Relaxed structures: Pm-3m KMnF3(111) on P63/mmc MoTe2(0001)

2 cells of KMnF3(111) on 6 of MoTe2(0001), with [1-10] along [1-100]; the film is strained by +4.6% and +4.6% in the plane and −2.8% along its normal. The learned potential PET-MAD placed the film on the substrate, for up to three pairs of terminations. DFT then relaxed up to 6 Å on each side of the interface, with the rest of the substrate held and the rest of the film rigid, and the same atoms of each slab alone.

The interface (48 F, 16 K, 16 Mn, 24 Mo and 48 Te atoms), relaxed in r2SCAN+rVV10:
152
Lattice="0 6.1415 0 -10.6375 0 0 0 0 57.6" pbc="T T F"
Te -8.87 1.024 6.556
Te -5.324 1.024 6.556
Te -1.778 1.024 6.556
Te -7.097 4.094 6.556
Te -3.551 4.094 6.556
Te -0.005 4.094 6.556
Mo -7.099 2.048 8.346
Mo -3.553 2.048 8.346
Mo -0.007 2.048 8.346
Mo -8.871 5.119 8.346
Mo -5.326 5.119 8.346
Mo -1.78 5.119 8.346
Te -8.87 1.024 10.139
Te -5.325 1.024 10.139
Te -1.779 1.024 10.139
Te -7.098 4.094 10.139
Te -3.552 4.094 10.139
Te -0.006 4.094 10.139
Te -7.092 2.047 13.617
Te -3.546 2.047 13.617
Te 0 2.047 13.617
Te -8.865 5.118 13.617
Te -5.319 5.118 13.617
Te -1.773 5.118 13.617
Mo -8.865 1.024 15.413
Mo -5.319 1.024 15.413
Mo -1.773 1.024 15.413
Mo -7.092 4.094 15.413
Mo -3.546 4.094 15.413
Mo 0 4.094 15.413
Te -7.092 2.047 17.208
Te -3.546 2.047 17.208
Te 0 2.047 17.208
Te -8.865 5.118 17.208
Te -5.319 5.118 17.208
Te -1.773 5.118 17.208
Te -8.865 1.024 20.737
Te -5.319 1.024 20.737
Te -1.773 1.024 20.737
Te -7.092 4.094 20.737
Te -3.546 4.094 20.737
Te 0 4.094 20.737
Mo -7.092 2.047 22.532
Mo -3.546 2.047 22.532
Mo 0 2.047 22.532
Mo -8.865 5.118 22.532
Mo -5.319 5.118 22.532
Mo -1.773 5.118 22.532
Te -8.865 1.024 24.328
Te -5.319 1.024 24.328
Te -1.773 1.024 24.328
Te -7.092 4.094 24.328
Te -3.546 4.094 24.328
Te 0 4.094 24.328
Te -7.094 2.076 27.825
Te -3.547 2.085 27.818
Te -1.776 5.147 27.826
Te -8.866 5.156 27.818
Te -0.01 2.072 27.852
Te -5.328 5.142 27.852
Mo -8.85 1.048 29.628
Mo -1.813 1.041 29.629
Mo -5.31 1.075 29.618
Mo -10.628 4.146 29.618
Mo -7.132 4.112 29.629
Mo -3.531 4.119 29.629
Te -7.073 2.064 31.42
Te -3.554 2.097 31.431
Te -0.03 2.074 31.382
Te -5.35 5.144 31.382
Te -1.754 5.134 31.42
Te -8.873 5.169 31.43
F -3.46 0.013 33.597
F -8.777 3.096 33.599
Mn -10.555 3 34.319
Mn -5.238 6.067 34.32
F -1.759 2.983 35.123
F -7.079 6.069 35.124
K -7.015 2.994 35.409
K -1.696 6.087 35.406
F -10.024 1.432 35.496
F -4.749 1.513 35.517
F -4.716 4.495 35.495
F -10.079 4.591 35.514
Mn -3.56 3.001 36.387
Mn -8.88 6.07 36.387
F -7.912 1.443 37.534
F -2.602 1.494 37.533
F -2.595 4.52 37.527
F -7.922 4.557 37.527
F -5.244 3.019 37.739
K -0.105 3.01 37.683
F -10.562 6.093 37.739
K -5.424 6.079 37.684
Mn -7.093 3.009 38.742
Mn -1.775 6.08 38.742
F -6.225 1.477 39.9
F -0.906 1.477 39.9
F -8.885 3.012 39.9
K -3.566 3.012 39.9
F -6.225 4.548 39.9
F -0.906 4.548 39.9
K -8.885 6.083 39.9
F -3.566 6.083 39.9
Mn -0.02 3.012 41.066
Mn -5.339 6.083 41.066
F -9.771 1.477 42.231
F -4.452 1.477 42.231
K -7.112 3.012 42.231
F -1.793 3.012 42.231
F -9.771 4.548 42.231
F -4.452 4.548 42.231
F -7.112 6.083 42.231
K -1.793 6.083 42.231
Mn -3.566 3.012 43.396
Mn -8.885 6.083 43.396
F -7.998 1.477 44.561
F -2.679 1.477 44.561
F -5.339 3.012 44.561
K -0.02 3.012 44.561
F -7.998 4.548 44.561
F -2.679 4.548 44.561
K -5.339 6.083 44.561
F -0.02 6.083 44.561
Mn -7.112 3.012 45.727
Mn -1.793 6.083 45.727
F -6.221 1.483 46.739
F -0.889 1.475 46.742
K -3.61 3.016 46.715
F -6.209 4.546 46.741
F -0.903 4.555 46.739
K -8.928 6.086 46.715
F -8.876 2.998 46.846
F -3.556 6.072 46.845
Mn -0.01 3.019 47.839
Mn -5.328 6.091 47.839
F -1.722 2.991 48.868
F -7.041 6.06 48.868
F -9.91 1.365 49.013
F -4.581 1.547 48.986
F -4.59 4.442 49.009
F -9.897 4.61 48.985
K -7.107 3.05 49.099
K -1.791 6.116 49.102
Mn -3.375 3.044 49.983
Mn -8.693 6.119 49.983
F -8.154 1.474 51.038
F -2.845 4.54 51.042
F -2.907 1.57 51.081
K -10.268 3.032 51.141
F -8.228 4.648 51.08
K -4.956 6.104 51.139

The strained slab of Pm-3m KMnF3(111) alone (48 F, 16 K and 16 Mn atoms), relaxed in r2SCAN+rVV10:
80
Lattice="0 6.1415 0 -10.6375 0 0 0 0 30.72" pbc="T T F"
F -8.951 3.06 6.436
F -3.632 6.132 6.436
Mn -10.56 3.061 7.379
Mn -5.242 6.133 7.379
F -1.748 3.062 8.169
F -7.066 6.133 8.168
K -7.14 3.067 8.349
K -1.821 6.137 8.349
F -10.005 1.497 8.569
F -4.681 1.553 8.569
F -9.997 4.62 8.572
F -4.683 4.572 8.571
Mn -3.544 3.063 9.455
Mn -8.863 6.133 9.456
F -7.88 1.517 10.571
F -2.559 1.54 10.572
F -7.876 4.612 10.573
F -2.559 4.586 10.572
F -5.197 3.061 10.811
K -0.072 3.063 10.755
F -10.516 6.132 10.81
K -5.391 6.137 10.755
Mn -7.065 3.063 11.788
Mn -1.746 6.133 11.788
F -6.203 1.528 12.955
F -0.884 1.528 12.955
F -8.863 3.063 12.955
K -3.544 3.063 12.955
F -6.203 4.598 12.955
F -0.884 4.598 12.955
K -8.863 6.134 12.955
F -3.544 6.134 12.955
Mn -10.635 3.063 14.12
Mn -5.317 6.134 14.12
F -9.749 1.528 15.286
F -4.43 1.528 15.286
K -7.09 3.063 15.286
F -1.771 3.063 15.286
F -9.749 4.598 15.286
F -4.43 4.598 15.286
F -7.09 6.134 15.286
K -1.771 6.134 15.286
Mn -3.544 3.063 16.451
Mn -8.863 6.134 16.451
F -7.976 1.528 17.616
F -2.657 1.528 17.616
K -10.635 3.063 17.616
F -5.317 3.063 17.616
F -7.976 4.598 17.616
F -2.657 4.598 17.616
F -10.635 6.134 17.616
K -5.317 6.134 17.616
Mn -7.09 3.063 18.781
Mn -1.771 6.134 18.781
F -6.199 1.534 19.794
F -0.867 1.525 19.797
K -3.587 3.066 19.77
F -6.187 4.596 19.796
F -0.881 4.606 19.794
K -8.906 6.136 19.77
F -8.853 3.048 19.901
F -3.534 6.123 19.9
Mn -5.306 0 20.893
Mn -10.625 3.07 20.893
F -1.7 3.041 21.923
F -7.019 6.111 21.923
F -4.559 1.597 22.041
F -9.875 4.66 22.04
F -9.888 1.416 22.068
F -4.568 4.492 22.064
K -1.769 0.025 22.157
K -7.085 3.1 22.154
Mn -8.67 0.028 23.037
Mn -3.353 3.094 23.037
F -8.132 1.525 24.093
F -2.885 1.62 24.135
F -2.822 4.59 24.096
F -8.206 4.699 24.135
K -4.934 0.013 24.194
K -10.246 3.083 24.195

The interface (48 F, 16 K, 16 Mn, 24 Mo and 48 Te atoms), relaxed in r2SCAN+rVV10:
152
Lattice="0 6.1415 0 -10.6375 0 0 0 0 60.48" pbc="T T F"
Te -8.87 1.024 7.513
Te -5.324 1.024 7.513
Te -1.778 1.024 7.513
Te -7.097 4.094 7.513
Te -3.551 4.094 7.513
Te -0.005 4.094 7.513
Mo -7.099 2.048 9.303
Mo -3.553 2.048 9.303
Mo -0.007 2.048 9.303
Mo -8.871 5.119 9.303
Mo -5.326 5.119 9.303
Mo -1.78 5.119 9.303
Te -8.87 1.024 11.097
Te -5.325 1.024 11.097
Te -1.779 1.024 11.097
Te -7.098 4.094 11.097
Te -3.552 4.094 11.097
Te -0.006 4.094 11.097
Te -7.092 2.047 14.575
Te -3.546 2.047 14.575
Te 0 2.047 14.575
Te -8.865 5.118 14.575
Te -5.319 5.118 14.575
Te -1.773 5.118 14.575
Mo -8.865 1.024 16.37
Mo -5.319 1.024 16.37
Mo -1.773 1.024 16.37
Mo -7.092 4.094 16.37
Mo -3.546 4.094 16.37
Mo 0 4.094 16.37
Te -7.092 2.047 18.165
Te -3.546 2.047 18.165
Te 0 2.047 18.165
Te -8.865 5.118 18.165
Te -5.319 5.118 18.165
Te -1.773 5.118 18.165
Te -8.865 1.024 21.694
Te -5.319 1.024 21.694
Te -1.773 1.024 21.694
Te -7.092 4.094 21.694
Te -3.546 4.094 21.694
Te 0 4.094 21.694
Mo -7.092 2.047 23.49
Mo -3.546 2.047 23.49
Mo 0 2.047 23.49
Mo -8.865 5.118 23.49
Mo -5.319 5.118 23.49
Mo -1.773 5.118 23.49
Te -8.865 1.024 25.285
Te -5.319 1.024 25.285
Te -1.773 1.024 25.285
Te -7.092 4.094 25.285
Te -3.546 4.094 25.285
Te 0 4.094 25.285
Te -10.628 2.063 28.774
Te -7.085 2.066 28.777
Te -3.541 2.064 28.781
Te -8.857 5.136 28.785
Te -5.314 5.134 28.774
Te -1.766 5.135 28.773
Mo -8.857 1.05 30.575
Mo -5.32 1.034 30.571
Mo -1.758 1.039 30.569
Mo -7.078 4.11 30.574
Mo -3.54 4.12 30.57
Mo 0 4.105 30.569
Te -3.533 2.069 32.343
Te -10.631 2.058 32.375
Te -7.089 2.07 32.367
Te -8.854 5.139 32.35
Te -5.309 5.127 32.375
Te -1.773 5.141 32.359
F -7.436 0.07 35.224
F -2.217 3.149 35.273
K -5.186 1.361 35.365
K -10.606 4.466 35.364
F -2.844 0.153 35.462
F -8.27 3.258 35.464
Mn -7.125 4.633 36.342
Mn -1.788 1.577 36.366
F -5.959 3.138 37.243
F -0.61 0.098 37.276
K -8.688 1.513 37.337
K -3.394 4.578 37.351
F -0.592 3.023 37.512
F -5.902 6.078 37.513
F -3.373 1.804 37.671
F -8.681 4.912 37.672
Mn -5.216 1.66 38.642
Mn -10.523 4.741 38.645
F -7.046 1.7 39.657
F -1.725 4.772 39.659
F -9.785 0.201 39.814
K -1.6 1.677 39.806
F -4.469 3.277 39.794
K -6.923 4.753 39.804
F -4.353 0.223 39.87
F -9.664 3.293 39.861
Mn -8.768 1.701 40.895
Mn -3.449 4.772 40.895
F -7.881 0.166 42.061
F -2.563 0.166 42.061
F -10.541 1.701 42.061
K -5.222 1.701 42.061
F -7.881 3.237 42.061
F -2.563 3.237 42.061
K -10.541 4.772 42.061
F -5.222 4.772 42.061
Mn -1.676 1.701 43.226
Mn -6.995 4.772 43.226
F -6.109 0.166 44.391
F -0.79 0.166 44.391
K -8.768 1.701 44.391
F -3.449 1.701 44.391
F -6.109 3.237 44.391
F -0.79 3.237 44.391
F -8.768 4.772 44.391
K -3.449 4.772 44.391
Mn -5.222 1.701 45.556
Mn -10.541 4.772 45.556
F -9.654 0.166 46.722
F -4.336 0.166 46.722
F -6.995 1.701 46.722
K -1.676 1.701 46.722
F -9.654 3.237 46.722
F -4.336 3.237 46.722
K -6.995 4.772 46.722
F -1.676 4.772 46.722
Mn -8.768 1.701 47.887
Mn -3.449 4.772 47.887
F -10.543 1.696 48.836
K -5.154 1.704 48.832
K -10.474 4.774 48.832
F -5.224 4.766 48.834
F -7.943 0.129 48.992
F -2.627 0.203 48.994
F -2.625 3.2 48.991
F -7.945 3.273 48.994
Mn -1.65 1.702 50.018
Mn -6.968 4.773 50.017
F -6.02 0.104 50.964
F -0.711 0.227 50.967
F -0.704 3.175 50.966
F -6.027 3.299 50.966
K -8.71 1.703 51.273
F -3.658 1.704 51.326
F -8.979 4.774 51.326
K -3.39 4.773 51.273
Mn -5.419 1.702 52.007
Mn -0.1 4.774 52.008
F -6.8 1.699 53.171
F -1.482 4.77 53.171

The strained slab of Pm-3m KMnF3(111) alone (48 F, 16 K and 16 Mn atoms), relaxed in r2SCAN+rVV10:
80
Lattice="0 6.1415 0 -10.6375 0 0 0 0 32" pbc="T T F"
F -5.637 4.976 6.805
K -4.76 1.265 6.907
F -2.408 2.974 6.953
K -0.347 4.543 6.958
F -2.437 0.015 7.183
F -8.523 3.397 7.212
Mn -7.116 4.596 8.012
Mn -1.707 1.598 8.169
K -3.702 4.564 8.9
F -6.121 0.139 9.141
F -0.434 0.25 9.066
F -6.107 3.109 9.083
F -0.644 3.153 9.186
K -8.694 1.679 9.269
F -3.419 1.692 9.322
F -8.627 5.041 9.354
Mn -5.248 1.653 10.344
Mn -10.489 4.795 10.333
F -1.674 4.806 11.422
F -4.399 0.168 11.538
F -7.011 1.693 11.478
F -9.618 3.273 11.488
F -4.401 3.269 11.483
K -6.936 4.82 11.516
F -9.735 0.195 11.572
K -1.629 1.728 11.553
Mn -8.763 1.719 12.634
Mn -3.444 4.79 12.634
F -7.877 0.183 13.799
F -2.558 0.183 13.799
F -10.536 1.719 13.799
K -5.217 1.719 13.799
F -7.877 3.254 13.799
F -2.558 3.254 13.799
K -10.536 4.79 13.799
F -5.217 4.79 13.799
Mn -1.671 1.719 14.964
Mn -6.99 4.79 14.964
F -6.104 0.183 16.13
F -0.785 0.183 16.13
K -8.763 1.719 16.13
F -3.444 1.719 16.13
F -6.104 3.254 16.13
F -0.785 3.254 16.13
F -8.763 4.79 16.13
K -3.444 4.79 16.13
Mn -5.217 1.719 17.295
Mn -10.536 4.79 17.295
F -9.649 0.183 18.46
F -4.331 0.183 18.46
F -6.99 1.719 18.46
K -1.671 1.719 18.46
F -9.649 3.254 18.46
F -4.331 3.254 18.46
K -6.99 4.79 18.46
F -1.671 4.79 18.46
Mn -8.763 1.719 19.625
Mn -3.444 4.79 19.625
F -10.538 1.714 20.574
K -5.149 1.722 20.57
K -10.469 4.792 20.571
F -5.219 4.784 20.573
F -7.939 0.147 20.73
F -2.622 0.221 20.732
F -2.62 3.218 20.73
F -7.94 3.291 20.733
Mn -1.645 1.72 21.757
Mn -6.963 4.791 21.756
F -6.016 0.122 22.702
F -0.706 0.245 22.706
F -0.699 3.193 22.704
F -6.022 3.316 22.704
K -8.705 1.721 23.012
K -3.385 4.791 23.012
F -3.653 1.721 23.064
F -8.974 4.792 23.065
Mn -5.414 1.72 23.745
Mn -0.095 4.791 23.747
F -6.795 1.717 24.91
F -1.477 4.788 24.909
